Relaxed surfaces of ZnS (F-43m)

Miller indices refer to the conventional cell with roughly a = 5.4 Å. A slab's termination, or an adsorbate's site, needn't be the most stable one. Unless it was free, the lattice is the bulk crystal's, which may come from another functional.

A (100) slab (8 S and 8 Zn atoms), relaxed in r2SCAN:
16
Lattice="5.3896 0 0 0 5.3896 0 0 0 24.7192" pbc="T T F"
Zn 0 0 8.024
S 1.49 1.49 8.258
S 3.899 3.899 8.258
Zn 2.695 0 9.646
Zn 0 2.695 9.646
S 4.056 1.334 11.013
S 1.334 4.056 11.013
Zn 2.695 2.695 12.331
Zn 0 0 12.388
S 1.361 1.361 13.706
S 4.029 4.029 13.706
Zn 2.695 0 15.073
Zn 0 2.695 15.073
S 4.185 1.205 16.462
S 1.205 4.185 16.462
Zn 2.695 2.695 16.695

A (100) slab with H added as an adsorbate (1 H, 16 S and 16 Zn atoms, net moment 1 μB), relaxed in r2SCAN with the first 18 atoms held:
33
Lattice="5.3896 5.3896 0 -5.3896 5.3896 0 0 0 24.7192" pbc="T T F"
Zn 0 0 6.774
Zn 0 5.39 6.774
S 1.49 1.49 7.008
S -1.49 3.899 7.008
S 3.899 3.899 7.008
S 1.49 6.88 7.008
Zn 0 2.695 8.396
Zn -2.695 5.39 8.396
Zn 2.695 5.39 8.396
Zn 0 8.084 8.396
S -1.334 1.334 9.763
S -4.056 4.056 9.763
S 1.334 4.056 9.763
S -1.334 6.723 9.763
Zn 0 0 11.138
Zn -2.695 2.695 11.081
Zn 2.695 2.695 11.081
Zn 0 5.39 11.138
S 1.357 1.358 12.426
S 4.032 4.033 12.427
S -1.36 4.03 12.47
S 1.36 6.75 12.47
Zn 0.018 2.66 13.824
Zn -2.731 5.407 13.821
Zn 2.73 5.372 13.824
Zn -0.018 8.121 13.821
S 1.313 4.076 15.113
S -1.326 6.716 15.111
S -1.201 1.2 15.208
S -4.19 4.189 15.208
Zn -2.695 2.695 15.421
Zn 2.685 2.692 16.247
H 2.656 2.694 17.795

A (100) slab with H added as an adsorbate (1 H, 16 S and 16 Zn atoms), relaxed in r2SCAN with the first 18 atoms held:
33
Lattice="5.3896 5.3896 0 -5.3896 5.3896 0 0 0 24.7192" pbc="T T F"
Zn 0 0 6.774
Zn 0 5.39 6.774
S 1.49 1.49 7.008
S -1.49 3.899 7.008
S 3.899 3.899 7.008
S 1.49 6.88 7.008
Zn 0 2.695 8.396
Zn -2.695 5.39 8.396
Zn 2.695 5.39 8.396
Zn 0 8.084 8.396
S -1.334 1.334 9.763
S -4.056 4.056 9.763
S 1.334 4.056 9.763
S -1.334 6.723 9.763
Zn 0 0 11.138
Zn -2.695 2.695 11.081
Zn 2.695 2.695 11.081
Zn 0 5.39 11.138
S 1.276 6.804 12.362
S -1.3 3.983 12.496
S 4.035 4.058 12.481
S -4.008 6.74 12.522
Zn 2.673 5.494 13.675
Zn 0.213 2.859 13.9
Zn -2.679 5.306 13.888
Zn 0.005 8.091 13.87
Zn 2.833 7.547 15.103
S -1.197 6.57 15.226
S 1.442 9.282 15.231
S 1.434 4.383 15.274
Zn -2.615 8.126 15.473
S -0.472 1.721 15.935
H -0.354 2.831 16.696

A (100) slab with H added as an adsorbate (1 H, 16 S and 16 Zn atoms, net moment 0.8 μB), relaxed in r2SCAN with the first 18 atoms held:
33
Lattice="5.3896 5.3896 0 -5.3896 5.3896 0 0 0 24.7192" pbc="T T F"
Zn 0 0 6.774
Zn 0 5.39 6.774
S 1.49 1.49 7.008
S -1.49 3.899 7.008
S 3.899 3.899 7.008
S 1.49 6.88 7.008
Zn 0 2.695 8.396
Zn -2.695 5.39 8.396
Zn 2.695 5.39 8.396
Zn 0 8.084 8.396
S -1.334 1.334 9.763
S -4.056 4.056 9.763
S 1.334 4.056 9.763
S -1.334 6.723 9.763
Zn 0 0 11.138
Zn -2.695 2.695 11.081
Zn 2.695 2.695 11.081
Zn 0 5.39 11.138
S -3.869 6.572 12.443
S -1.339 4.031 12.45
S 3.982 4.068 12.461
S 1.332 6.786 12.457
H 0.637 1.98 13.08
Zn -0.047 8.094 13.835
Zn 2.719 5.525 13.853
Zn -2.612 5.169 14.167
Zn -0.534 3.41 14.625
S 4.133 6.642 15.323
S -1.25 6.673 15.293
S 0.988 9.559 15.311
S 1.317 4.434 15.433
Zn 2.744 2.865 15.506
Zn -2.727 2.84 15.663

A (100) slab (16 S and 16 Zn atoms), relaxed in r2SCAN with the first 18 atoms held:
32
Lattice="5.3896 5.3896 0 -5.3896 5.3896 0 0 0 24.7192" pbc="T T F"
Zn 0 0 6.774
Zn 0 5.39 6.774
S 1.49 1.49 7.008
S -1.49 3.899 7.008
S 3.899 3.899 7.008
S 1.49 6.88 7.008
Zn 0 2.695 8.396
Zn -2.695 5.39 8.396
Zn 2.695 5.39 8.396
Zn 0 8.084 8.396
S -1.334 1.334 9.763
S -4.056 4.056 9.763
S 1.334 4.056 9.763
S -1.334 6.723 9.763
Zn 0 0 11.138
Zn -2.695 2.695 11.081
Zn 2.695 2.695 11.081
Zn 0 5.39 11.138
S 1.362 1.362 12.456
S -1.361 4.028 12.456
S 1.363 6.751 12.456
S -1.361 9.417 12.456
Zn 0.003 2.697 13.821
Zn -2.694 5.39 13.82
Zn 2.698 5.391 13.821
Zn 0.001 8.084 13.821
S -1.2 1.204 15.209
S -4.185 4.186 15.209
S 1.206 4.188 15.21
S -1.202 6.592 15.209
Zn -2.692 2.695 15.43
Zn -2.693 8.084 15.432
